Relaxed structures: F-43m GaAs(110) on Fd-3m Gd2Ti2O7(110)

3 cells of GaAs(110) on 1 of Gd2Ti2O7(110), with [1-1-2] along [1-10]; the film is strained by +3.5% and +3.5% in the plane and −1.6% along its normal. The learned potential PET-MAD placed the film on the substrate, for up to three pairs of terminations. DFT then relaxed up to 6 Å on each side of the interface, with the rest of the substrate held and the rest of the film rigid, and the same atoms of each slab alone.

The interface (36 As, 36 Ga, 24 Gd, 84 O and 24 Ti atoms), relaxed in r2SCAN+rVV10:
204
Lattice="7.1646 0 0 0 10.1322 0 0 0 60.48" pbc="T T F"
O 2.019 7.668 7.656
O 5.14 7.67 7.655
Ti 3.579 8.652 8.006
Gd 7.162 9.117 7.98
O 2.165 0.037 8.187
O 5.001 0.038 8.187
O 0.003 0.844 9.319
O -0.001 4.925 9.533
O 3.583 1.971 9.595
O 3.581 5.237 9.601
Gd 1.806 6.44 9.629
Gd 5.359 6.439 9.629
Ti 1.88 1.105 9.686
Ti 5.284 1.106 9.684
O 7.163 7.857 9.662
O 3.582 8.11 9.719
O 1.452 2.629 10.909
O 5.713 2.629 10.907
Gd 3.585 3.728 11.104
Ti 0 3.934 11.086
O 2.018 10.125 11.119
O 5.145 10.126 11.118
Gd 0.002 8.747 11.607
Ti 3.584 8.808 11.576
O 1.447 5.11 11.723
O 5.716 5.109 11.72
O 2.129 7.631 11.764
O 5.037 7.632 11.766
O 3.581 2.607 13.107
O 7.163 0.065 13.227
Gd 1.729 1.419 13.179
Gd 5.431 1.415 13.182
O 7.163 3.006 13.169
O 3.585 5.589 13.232
Ti 1.809 6.254 13.195
Ti 5.376 6.258 13.196
O 0 7.163 13.209
O 3.583 9.737 13.17
O 1.461 5.066 14.628
O 5.704 5.066 14.628
O 2.122 7.599 14.628
O 5.043 7.599 14.628
Ti 0 3.8 14.959
Gd 3.582 3.8 14.959
Gd 0 8.866 14.959
Ti 3.582 8.866 14.959
O 2.122 0 15.29
O 5.043 0 15.29
O 1.461 2.533 15.29
O 5.704 2.533 15.29
O 0 0.468 16.75
Ti 1.791 1.266 16.75
Ti 5.373 1.266 16.75
O 3.582 2.066 16.75
O 0 4.598 16.75
O 3.582 5.066 16.75
Gd 1.791 6.333 16.75
Gd 5.373 6.333 16.75
O 0 7.599 16.75
O 3.582 8.067 16.75
O 2.122 0 18.21
O 5.043 0 18.21
O 1.461 2.533 18.21
O 5.704 2.533 18.21
Ti 0 3.8 18.541
Gd 3.582 3.8 18.541
Gd 0 8.866 18.541
Ti 3.582 8.866 18.541
O 1.461 5.066 18.872
O 5.704 5.066 18.872
O 2.122 7.599 18.872
O 5.043 7.599 18.872
O 0 0 20.332
Gd 1.791 1.266 20.332
Gd 5.373 1.266 20.332
O 3.582 2.533 20.332
O 0 3.001 20.332
O 3.582 5.534 20.332
Ti 1.791 6.333 20.332
Ti 5.373 6.333 20.332
O 0 7.132 20.332
O 3.582 9.665 20.332
O 1.461 5.066 21.793
O 5.704 5.066 21.793
O 2.122 7.599 21.793
O 5.043 7.599 21.793
Ti 0 3.8 22.123
Gd 3.582 3.8 22.123
Gd 0 8.866 22.123
Ti 3.582 8.866 22.123
O 2.122 0 22.454
O 5.043 0 22.454
O 1.461 2.533 22.454
O 5.704 2.533 22.454
Gd 5.351 6.415 23.839
O 7.162 0.539 23.876
Ti 1.778 1.225 23.874
Ti 5.387 1.224 23.869
O 3.575 2.072 23.91
O 7.143 4.642 23.911
O 3.591 5.102 23.898
Gd 1.848 6.449 23.865
O 3.598 8.071 23.931
O 0.002 7.666 23.993
O 1.474 2.511 25.403
O 5.659 2.52 25.384
O 2.098 10.113 25.382
O 5.057 10.114 25.38
Ti 7.152 3.693 25.531
Gd 3.577 3.704 25.599
O 1.525 5.041 25.943
Ti 3.58 9.023 25.915
O 5.671 5.038 26.016
Gd 7.16 8.769 25.978
O 2.158 7.629 26.162
O 5.023 7.634 26.234
Ti 1.75 6.187 27.305
Gd 1.78 1.277 27.439
Gd 5.344 1.3 27.433
O 7.106 3.031 27.448
Ti 5.448 6.21 27.361
O 3.548 2.718 27.535
O 0.025 6.974 27.489
O 3.571 9.924 27.542
O 7.133 0.104 27.555
O 3.607 5.644 27.632
O 1.403 5.046 28.853
Ti 0.074 3.809 29.071
O 5.814 5.196 29.161
Gd 3.47 4.032 29.275
O 1.577 2.54 29.558
O 5.409 2.51 29.567
As 1.086 9.479 30.749
As 3.456 6.436 31.01
Ga 1.15 1.728 31.231
Ga 5.681 5.482 31.17
As 6.025 2.901 31.272
Ga 3.22 8.761 31.54
As 0.013 6.303 32.932
Ga 0.049 8.793 32.891
As 2.379 2.943 32.977
Ga 2.357 5.47 32.97
As 4.848 9.677 33.037
Ga 4.638 1.992 33.119
As 5.988 2.937 34.938
Ga 5.947 5.449 34.925
As 3.576 6.279 34.944
As 1.191 9.664 34.911
Ga 1.173 2.045 34.955
Ga 3.548 8.785 34.973
Ga 4.759 2.057 36.904
As 2.397 2.918 36.904
Ga 2.37 5.434 36.904
As 0.009 6.296 36.904
Ga 7.147 8.812 36.904
As 4.785 9.673 36.904
Ga 1.176 2.057 38.868
As 5.979 2.918 38.868
Ga 5.953 5.434 38.868
As 3.591 6.296 38.868
Ga 3.565 8.812 38.868
As 1.203 9.673 38.868
Ga 4.759 2.057 40.833
As 2.397 2.918 40.833
Ga 2.37 5.434 40.833
As 0.009 6.296 40.833
Ga 7.147 8.812 40.833
As 4.785 9.673 40.833
Ga 1.176 2.057 42.798
As 5.979 2.918 42.797
Ga 5.953 5.434 42.798
As 3.591 6.296 42.797
Ga 3.565 8.812 42.798
As 1.203 9.673 42.797
Ga 4.759 2.057 44.762
As 2.397 2.918 44.762
Ga 2.37 5.434 44.762
As 0.009 6.296 44.762
Ga 7.147 8.812 44.762
As 4.785 9.673 44.762
Ga 1.176 2.057 46.727
As 5.979 2.918 46.727
Ga 5.953 5.434 46.727
As 3.591 6.296 46.727
Ga 3.565 8.812 46.727
As 1.203 9.673 46.727
Ga 4.751 2.051 48.682
As 2.378 2.906 48.702
Ga 2.363 5.428 48.682
As 7.155 6.284 48.702
Ga 7.139 8.806 48.682
As 4.767 9.661 48.702
Ga 1.183 2.062 50.728
As 5.991 2.93 50.657
Ga 5.96 5.44 50.728
As 3.603 6.307 50.657
Ga 3.571 8.817 50.728
As 1.215 9.684 50.657
Ga 4.421 1.828 52.161
Ga 2.032 5.206 52.161
Ga 6.809 8.583 52.161
As 2.267 2.836 52.813
As 7.043 6.214 52.813
As 4.655 9.591 52.813

The strained slab of F-43m GaAs(110) alone (36 As and 36 Ga atoms), relaxed in r2SCAN+rVV10:
72
Lattice="7.1646 0 0 0 10.1322 0 0 0 35.84" pbc="T T F"
As 5.811 2.764 6.921
As 3.423 6.141 6.92
As 1.035 9.519 6.921
Ga 0.803 1.756 7.564
Ga 5.58 5.134 7.564
Ga 3.191 8.511 7.565
Ga 4.725 1.994 9.006
Ga 2.337 5.371 9.006
Ga 7.113 8.748 9.006
As 2.366 2.859 9.075
As 7.143 6.236 9.075
As 4.755 9.614 9.076
As 5.915 2.84 11.033
As 3.527 6.217 11.033
As 1.139 9.595 11.033
Ga 1.126 1.987 11.054
Ga 5.902 5.364 11.054
Ga 3.514 8.742 11.054
Ga 4.712 1.995 13.011
As 2.351 2.857 13.01
Ga 2.324 5.373 13.011
As 7.127 6.234 13.01
Ga 7.101 8.75 13.011
As 4.739 9.612 13.01
Ga 1.13 1.995 14.975
As 5.933 2.857 14.975
Ga 5.907 5.373 14.975
As 3.545 6.234 14.975
Ga 3.518 8.75 14.975
As 1.156 9.612 14.975
Ga 4.712 1.995 16.94
As 2.351 2.857 16.939
Ga 2.324 5.373 16.94
As 7.127 6.234 16.939
Ga 7.101 8.75 16.94
As 4.739 9.612 16.939
Ga 1.13 1.995 18.904
As 5.933 2.857 18.904
Ga 5.907 5.373 18.904
As 3.545 6.234 18.904
Ga 3.518 8.75 18.904
As 1.156 9.612 18.904
Ga 4.712 1.995 20.869
As 2.351 2.857 20.869
Ga 2.324 5.373 20.869
As 7.127 6.234 20.869
Ga 7.101 8.75 20.869
As 4.739 9.612 20.869
Ga 1.13 1.995 22.834
As 5.933 2.857 22.833
Ga 5.907 5.373 22.834
As 3.545 6.234 22.833
Ga 3.518 8.75 22.834
As 1.156 9.612 22.833
Ga 4.705 1.99 24.788
As 2.332 2.845 24.808
Ga 2.316 5.367 24.788
As 7.108 6.222 24.808
Ga 7.093 8.744 24.788
As 4.72 9.599 24.808
Ga 1.137 2.001 26.834
As 5.945 2.868 26.763
Ga 5.913 5.378 26.834
As 3.557 6.245 26.763
Ga 3.525 8.756 26.834
As 1.168 9.623 26.763
Ga 4.374 1.767 28.267
Ga 1.986 5.144 28.267
Ga 6.762 8.521 28.267
As 2.221 2.775 28.92
As 6.997 6.152 28.92
As 4.609 9.53 28.92
